Relaxed structures: NaSbO3/AgTaO3 on LaGaO3(001)

Each layer is strained to the substrate's lattice, and an alloy is one ordered cell. In a superlattice, the layers' middles were held while the interfaces relaxed.

Bulk NaSbO3, strained in its (001) plane, started from a⁻a⁻c⁺ tilts (NaSbO3), relaxed in r2SCAN:
{"group": "Pnma", "cell": {"a": 5.509, "b": 7.64, "c": 5.509}, "sites": [["Na", "4c", 0.0345, 0.75, 0.4921], ["O", "4c", 0.0216, 0.25, 0.0887], ["O", "8d", 0.2118, 0.0452, 0.7101], ["Sb", "4a", 0, 0, 0]]}

Bulk NaSbO3, strained in its (001) plane, started from a⁻a⁻c⁻ tilts (NaSbO3), relaxed in r2SCAN:
{"group": "C2/c", "cell": {"a": 9.411, "b": 5.509, "c": 5.509, "beta": 125.71}, "sites": [["Na", "4e", 0, 0.2586, 0.25], ["O", "4e", 0, 0.1592, 0.75], ["O", "8f", 0.2029, 0.4761, 0.6791], ["Sb", "4c", 0.25, 0.25, 0]]}

A superlattice of the two layers (11 Ag, 13 Na, 72 O, 13 Sb and 11 Ta atoms), relaxed in r2SCAN:
120
Lattice="5.509 0 0 0 5.509 0 0 0.3756 46.5632" pbc="T T T"
Ta 0.01 0.018 0.028
Sb 2.751 2.767 0.024
O 3.926 1.182 0.267
O 4.325 3.934 0.267
O 0.317 0.036 1.99
Ag 2.745 0.025 1.991
O 2.405 2.79 1.977
Ag 5.502 2.775 1.983
O 4.329 1.634 3.752
O 3.94 4.388 3.75
Ta 0.008 0.062 3.96
Ta 2.754 2.817 3.952
O 1.583 1.237 4.173
O 1.176 3.992 4.174
Ag 2.772 0.098 5.929
O 5.231 0.103 5.932
O 3.029 2.857 5.922
Ag 5.491 2.853 5.929
O 1.161 1.729 7.711
O 1.594 4.484 7.711
Ta 0 0.137 7.903
Ta 2.755 2.891 7.903
O 3.915 1.298 8.094
O 4.348 4.053 8.094
O 0.267 0.171 9.878
Ag 2.74 0.171 9.878
Ag 0.015 2.925 9.878
O 2.487 2.925 9.878
O 4.348 1.798 11.663
O 3.915 4.552 11.663
Ta 0 0.205 11.854
Ta 2.755 2.959 11.854
O 1.594 1.366 12.046
O 1.161 4.121 12.046
Ag 2.769 0.239 13.83
O 5.242 0.239 13.83
O 3.022 2.994 13.83
Ag 5.494 2.994 13.83
O 1.164 1.864 15.611
O 1.59 4.619 15.601
Ta 0.002 0.274 15.806
Ta 2.753 3.03 15.803
O 3.924 1.447 16.006
O 4.341 4.199 16
O 0.287 0.295 17.78
Ag 2.742 0.318 17.78
Ag 0.011 3.073 17.785
O 2.461 3.073 17.777
O 4.319 1.918 19.519
O 3.923 4.692 19.549
Ta 2.751 3.111 19.743
Ta 0.002 0.36 19.75
O 1.564 1.545 19.968
O 1.218 4.326 19.983
Na 2.766 0.402 21.678
O 5.137 0.353 21.706
O 3.12 3.102 21.704
Ag 5.506 3.146 21.687
O 1.162 1.974 23.324
O 1.638 4.757 23.342
Sb 0.007 0.363 23.637
Sb 2.763 3.128 23.643
O 3.911 1.535 23.954
O 4.352 4.301 23.991
Na 2.793 5.702 25.546
O 0.478 0.501 25.552
Na 5.474 2.937 25.553
O 2.277 3.237 25.553
O 3.911 1.539 27.119
O 4.356 4.292 27.119
Sb 0 0.375 27.463
Sb 2.757 3.129 27.464
O 1.158 1.963 27.808
O 1.6 4.718 27.803
O 5.021 0.255 29.373
Na 2.712 0.565 29.372
O 3.244 3.01 29.374
Na 0.044 3.32 29.373
O 1.157 1.963 30.938
O 1.597 4.718 30.938
Sb 0 0.376 31.283
Sb 2.755 3.13 31.283
O 3.912 1.542 31.628
O 4.352 4.297 31.628
O 0.489 0.495 33.193
Na 5.465 2.94 33.193
O 2.266 3.249 33.193
Na 2.798 5.694 33.193
O 3.912 1.542 34.758
O 4.352 4.297 34.758
Sb 0 0.376 35.103
Sb 2.755 3.13 35.103
O 1.157 1.963 35.448
O 1.597 4.718 35.448
Na 2.711 0.566 37.013
O 3.243 3.011 37.013
Na 0.044 3.32 37.013
O 5.02 5.766 37.013
O 1.156 1.965 38.579
O 1.599 4.72 38.578
Sb 0 0.377 38.922
Sb 2.755 3.132 38.924
O 3.911 1.542 39.269
O 4.354 4.297 39.269
O 0.486 0.495 40.833
Na 5.468 2.945 40.839
O 2.27 3.255 40.835
Na 2.796 5.698 40.836
O 3.905 1.539 42.411
O 4.356 4.292 42.419
Sb 0.001 0.377 42.742
Sb 2.752 3.131 42.749
O 1.154 1.973 43.083
O 1.601 4.724 43.092
Na 2.737 0.538 44.668
O 3.215 3.029 44.663
Na 0.032 3.294 44.667
O 5.111 5.819 44.66
O 1.204 1.926 46.296
O 1.55 4.676 46.289
